Relaxed structures: Fm-3m Au(111) on P63/mmc InSe(0001)

13 cells of Au(111) on 7 of InSe(0001), with [4-1-3] along [5-4-10]; the film is strained by +1.6% and +1.6% in the plane and −2.2% along its normal. The learned potential PET-MAD placed the film on the substrate, for up to three pairs of terminations. DFT then relaxed up to 6 Å on each side of the interface, with the rest of the substrate held and the rest of the film rigid, and the same atoms of each slab alone.

The strained slab of Fm-3m Au(111) alone (Au65), relaxed in r2SCAN+rVV10:
65
Lattice="-2.0128 10.4589 0 -8.0513 -6.9726 0 0 0 22.4" pbc="T T F"
Au -5.87 -4.336 6.567
Au -4.168 -1.924 6.566
Au -7.11 -1.656 6.566
Au -2.465 0.488 6.566
Au -5.405 0.758 6.566
Au -8.347 1.025 6.566
Au -0.761 2.9 6.567
Au -3.703 3.172 6.566
Au -6.646 3.439 6.567
Au -9.588 3.706 6.567
Au -1.999 5.584 6.566
Au -4.942 5.852 6.566
Au -3.239 8.264 6.566
Au -4.313 -3.624 8.9
Au -7.256 -3.356 8.9
Au -2.611 -1.211 8.9
Au -5.552 -0.942 8.9
Au -8.493 -0.674 8.9
Au -0.908 1.202 8.9
Au -3.849 1.472 8.9
Au -6.79 1.74 8.9
Au -9.733 2.006 8.9
Au -2.146 3.885 8.899
Au -5.088 4.153 8.9
Au -8.03 4.421 8.899
Au -3.384 6.566 8.9
Au -7.408 -5.053 11.199
Au -5.705 -2.639 11.199
Au -8.646 -2.371 11.199
Au -1.06 -0.494 11.199
Au -4.002 -0.226 11.199
Au -6.943 0.043 11.199
Au -2.298 2.188 11.199
Au -5.24 2.456 11.199
Au -8.182 2.724 11.199
Au -3.537 4.87 11.199
Au -6.479 5.138 11.199
Au -1.834 7.283 11.199
Au -4.776 7.552 11.199
Au -5.857 -4.339 13.513
Au -4.154 -1.926 13.513
Au -7.096 -1.657 13.513
Au -2.451 0.488 13.513
Au -5.392 0.756 13.513
Au -8.334 1.024 13.513
Au -0.748 2.902 13.513
Au -3.689 3.17 13.513
Au -6.631 3.438 13.513
Au -9.573 3.706 13.513
Au -1.986 5.583 13.513
Au -4.928 5.852 13.513
Au -3.225 8.265 13.513
Au -4.31 -3.622 15.879
Au -7.252 -3.354 15.879
Au -2.607 -1.209 15.879
Au -5.548 -0.94 15.879
Au -8.49 -0.672 15.879
Au -0.904 1.205 15.879
Au -3.845 1.473 15.879
Au -6.787 1.741 15.879
Au -9.729 2.009 15.879
Au -2.142 3.887 15.879
Au -5.084 4.155 15.879
Au -8.026 4.423 15.879
Au -3.381 6.569 15.879
